Relaxed structures: P4/nmm ZrS(001) on Pnma GeSe(100)

8 cells of ZrS(001) on 6 of GeSe(100), with [1-10] along [012]; the film is strained by +4.5% and −3.8% in the plane and −0.2% along its normal. The learned potential PET-MAD placed the film on the substrate, for up to three pairs of terminations. DFT then relaxed up to 6 Å on each side of the interface, with the rest of the substrate held and the rest of the film rigid, and the same atoms of each slab alone.

The interface (60 Ge, 48 S, 60 Se and 48 Zr atoms), relaxed in r2SCAN+rVV10:
216
Lattice="3.7854 9.1422 0 -11.3563 0 0 0 0 56" pbc="T T F"
Ge -8.523 2.819 6.813
Ge -4.737 2.819 6.813
Ge -0.952 2.819 6.813
Ge -4.737 7.391 6.813
Ge -0.952 7.391 6.813
Ge 2.833 7.391 6.813
Se -6.628 4.536 7.025
Se -2.842 4.536 7.025
Se 0.943 4.536 7.025
Se -6.628 9.107 7.025
Se -2.842 9.107 7.025
Se 0.943 9.107 7.025
Se -8.519 2.262 9.286
Se -4.734 2.262 9.286
Se -0.948 2.262 9.286
Se -8.519 6.833 9.286
Se -4.734 6.833 9.286
Se -0.948 6.833 9.286
Ge -10.412 0.552 9.501
Ge -6.627 0.552 9.501
Ge -2.841 0.552 9.501
Ge -6.627 5.123 9.501
Ge -2.841 5.123 9.501
Ge 0.944 5.123 9.501
Ge -8.517 4.04 12.329
Ge -4.732 4.04 12.329
Ge -0.946 4.04 12.329
Ge -4.732 8.611 12.329
Ge -0.946 8.611 12.329
Ge 2.839 8.611 12.329
Se -6.625 2.337 12.597
Se -2.839 2.337 12.597
Se 0.946 2.337 12.597
Se -6.625 6.908 12.597
Se -2.839 6.908 12.597
Se 0.946 6.908 12.597
Se -8.517 0.052 14.825
Se -4.732 0.052 14.825
Se -0.946 0.052 14.825
Se -8.517 4.623 14.825
Se -4.732 4.623 14.825
Se -0.946 4.623 14.825
Ge -10.41 1.754 15.093
Ge -6.625 1.754 15.093
Ge -2.839 1.754 15.093
Ge -6.625 6.325 15.093
Ge -2.839 6.325 15.093
Ge 0.946 6.325 15.093
Ge -8.517 2.817 17.781
Ge -4.732 2.817 17.781
Ge -0.946 2.817 17.781
Ge -4.732 7.388 17.781
Ge -0.946 7.388 17.781
Ge 2.839 7.388 17.781
Se -6.625 4.519 18.049
Se -2.839 4.519 18.049
Se 0.946 4.519 18.049
Se -6.625 9.091 18.049
Se -2.839 9.091 18.049
Se 0.946 9.091 18.049
Se -8.517 2.234 20.277
Se -4.732 2.234 20.277
Se -0.946 2.234 20.277
Se -8.517 6.805 20.277
Se -4.732 6.805 20.277
Se -0.946 6.805 20.277
Ge -10.41 0.531 20.545
Ge -6.625 0.531 20.545
Ge -2.839 0.531 20.545
Ge -6.625 5.103 20.545
Ge -2.839 5.103 20.545
Ge 0.946 5.103 20.545
Ge -8.517 4.04 23.233
Ge -4.732 4.04 23.233
Ge -0.946 4.04 23.233
Ge -4.732 8.611 23.233
Ge -0.946 8.611 23.233
Ge 2.839 8.611 23.233
Se -6.625 2.337 23.501
Se -2.839 2.337 23.501
Se 0.946 2.337 23.501
Se -6.625 6.908 23.501
Se -2.839 6.908 23.501
Se 0.946 6.908 23.501
Se -8.517 0.052 25.729
Se -4.732 0.052 25.729
Se -0.946 0.052 25.729
Se -8.517 4.623 25.729
Se -4.732 4.623 25.729
Se -0.946 4.623 25.729
Ge -10.41 1.754 25.997
Ge -6.625 1.754 25.997
Ge -2.839 1.754 25.997
Ge -6.625 6.325 25.997
Ge -2.839 6.325 25.997
Ge 0.946 6.325 25.997
Ge -8.521 2.842 28.652
Ge -4.737 2.818 28.725
Ge -0.924 2.801 28.745
Ge -4.738 7.382 28.79
Ge 2.834 7.378 28.782
Se -2.829 4.514 28.903
Se 0.926 4.55 28.905
Ge -0.981 7.362 28.905
Se -6.631 4.535 28.969
Se 0.924 9.078 28.983
Se -6.625 9.087 29.067
Se -2.848 9.078 29.157
Se -8.519 2.307 31.167
Se -4.681 2.279 31.252
Se -0.92 2.259 31.285
Se -4.763 6.757 31.264
Se 2.787 6.809 31.278
Ge -2.813 0.505 31.449
Ge -2.891 4.995 31.393
Ge 0.942 5.018 31.418
Se -0.984 6.735 31.424
Ge -10.36 0.574 31.528
Ge -6.678 5.082 31.459
Ge -6.618 0.682 31.595
S -0.983 0.863 34.486
S -9.013 2.014 34.487
S -5.704 3.145 34.477
S -2.372 4.282 34.474
S 0.948 5.423 34.48
S -7.099 6.563 34.473
S -3.804 7.692 34.483
S -0.468 8.865 34.47
Zr -6.633 0.827 35.108
Zr -1.423 6.585 35.126
Zr -6.174 8.863 35.12
Zr -3.362 2.021 35.161
Zr -0.028 3.144 35.154
Zr -8.043 4.28 35.165
Zr -4.733 5.419 35.166
Zr 1.896 7.706 35.156
Zr -0.956 0.855 37.171
Zr -9.013 2.007 37.166
Zr -5.699 3.147 37.174
Zr -2.385 4.29 37.177
Zr 0.939 5.427 37.179
Zr -7.109 6.57 37.173
Zr -3.789 7.709 37.166
Zr -0.49 8.856 37.166
S -6.643 0.859 37.747
S -3.329 1.998 37.772
S -0.019 3.144 37.77
S -8.06 4.286 37.78
S -4.744 5.43 37.779
S -1.428 6.57 37.76
S 1.882 7.715 37.773
S -6.159 8.857 37.752
S -0.959 0.856 40.032
S -9.003 1.999 40.032
S -5.691 3.141 40.032
S -2.378 4.284 40.032
S 0.934 5.427 40.032
S -7.11 6.57 40.032
S -3.798 7.713 40.032
S -0.486 8.855 40.032
Zr -6.637 0.856 40.645
Zr -3.324 1.999 40.645
Zr -0.012 3.142 40.645
Zr -8.056 4.285 40.645
Zr -4.744 5.427 40.645
Zr -1.432 6.57 40.645
Zr 1.881 7.713 40.645
Zr -6.163 8.856 40.645
Zr -0.958 0.856 42.715
Zr -9.002 1.999 42.715
Zr -5.69 3.142 42.715
Zr -2.377 4.285 42.715
Zr 0.935 5.428 42.715
Zr -7.109 6.57 42.715
Zr -3.797 7.713 42.715
Zr -0.485 8.856 42.715
S -6.636 0.856 43.327
S -3.324 1.998 43.327
S -0.012 3.141 43.327
S -8.056 4.284 43.327
S -4.744 5.427 43.327
S -1.431 6.57 43.327
S 1.881 7.712 43.327
S -6.163 8.855 43.327
S -0.952 0.838 45.646
S -8.997 1.981 45.646
S -5.684 3.124 45.646
S -2.372 4.266 45.646
S 0.94 5.409 45.646
S -7.104 6.552 45.646
S -3.792 7.695 45.646
S -0.479 8.837 45.646
Zr -6.629 0.838 46.349
Zr -3.317 1.98 46.349
Zr -0.004 3.123 46.349
Zr -8.048 4.266 46.349
Zr -4.736 5.409 46.349
Zr -1.424 6.551 46.349
Zr 1.888 7.694 46.349
Zr -6.156 8.837 46.349
Zr -0.949 0.838 48.289
Zr -8.993 1.981 48.289
Zr -5.68 3.124 48.289
Zr -2.368 4.267 48.289
Zr 0.944 5.409 48.289
Zr -7.1 6.552 48.289
Zr -3.788 7.695 48.289
Zr -0.475 8.838 48.289
S -6.629 0.838 49.015
S -3.317 1.981 49.015
S -0.005 3.124 49.015
S -8.049 4.267 49.015
S -4.737 5.409 49.015
S -1.424 6.552 49.015
S 1.888 7.695 49.015
S -6.156 8.838 49.015

The strained slab of P4/nmm ZrS(001) alone (48 S and 48 Zr atoms), relaxed in r2SCAN+rVV10:
96
Lattice="3.7854 9.1422 0 -11.3563 0 0 0 0 28" pbc="T T F"
S -0.977 0.878 6.775
S -9.021 2.021 6.775
S -5.708 3.164 6.775
S -2.396 4.306 6.775
S 0.917 5.449 6.775
S -7.128 6.592 6.775
S -3.815 7.735 6.775
S -0.503 8.877 6.775
Zr -6.655 0.878 7.5
Zr -3.343 2.021 7.5
Zr -0.031 3.164 7.5
Zr -8.074 4.306 7.5
Zr -4.762 5.449 7.5
Zr -1.45 6.592 7.5
Zr 1.862 7.735 7.5
Zr -6.182 8.878 7.5
Zr -0.975 0.877 9.503
Zr -9.018 2.02 9.503
Zr -5.707 3.163 9.503
Zr -2.395 4.306 9.503
Zr 0.918 5.449 9.503
Zr -7.126 6.592 9.503
Zr -3.814 7.734 9.503
Zr -0.501 8.877 9.503
S -6.653 0.877 10.106
S -3.341 2.02 10.106
S -0.029 3.163 10.106
S -8.073 4.306 10.106
S -4.761 5.449 10.106
S -1.449 6.592 10.106
S 1.864 7.734 10.106
S -6.18 8.877 10.106
S -0.975 0.878 12.357
S -9.019 2.021 12.357
S -5.707 3.164 12.357
S -2.395 4.307 12.357
S 0.917 5.449 12.357
S -7.127 6.592 12.357
S -3.814 7.735 12.357
S -0.502 8.878 12.357
Zr -6.653 0.879 12.97
Zr -3.341 2.022 12.97
Zr -0.028 3.164 12.97
Zr -8.072 4.307 12.97
Zr -4.76 5.45 12.97
Zr -1.448 6.593 12.97
Zr 1.865 7.736 12.97
Zr -6.18 8.878 12.97
Zr -0.974 0.879 15.04
Zr -9.018 2.022 15.04
Zr -5.706 3.164 15.04
Zr -2.394 4.307 15.04
Zr 0.919 5.45 15.04
Zr -7.126 6.593 15.04
Zr -3.813 7.736 15.04
Zr -0.501 8.878 15.04
S -6.653 0.878 15.652
S -3.34 2.021 15.652
S -0.028 3.164 15.652
S -8.072 4.307 15.652
S -4.76 5.449 15.652
S -1.448 6.592 15.652
S 1.865 7.735 15.652
S -6.18 8.878 15.652
S -0.969 0.861 17.972
S -9.013 2.003 17.972
S -5.7 3.146 17.972
S -2.388 4.289 17.972
S 0.924 5.432 17.972
S -7.12 6.574 17.972
S -3.808 7.717 17.972
S -0.496 8.86 17.972
Zr -6.645 0.86 18.675
Zr -3.333 2.003 18.675
Zr -0.021 3.146 18.675
Zr -8.065 4.288 18.675
Zr -4.752 5.431 18.675
Zr -1.44 6.574 18.675
Zr 1.872 7.717 18.675
Zr -6.172 8.859 18.675
Zr -0.965 0.861 20.614
Zr -9.009 2.004 20.614
Zr -5.697 3.146 20.614
Zr -2.385 4.289 20.614
Zr 0.928 5.432 20.614
Zr -7.116 6.575 20.614
Zr -3.804 7.718 20.614
Zr -0.492 8.86 20.614
S -6.646 0.861 21.341
S -3.333 2.003 21.341
S -0.021 3.146 21.341
S -8.065 4.289 21.341
S -4.753 5.432 21.341
S -1.441 6.575 21.341
S 1.872 7.717 21.341
S -6.173 8.86 21.341
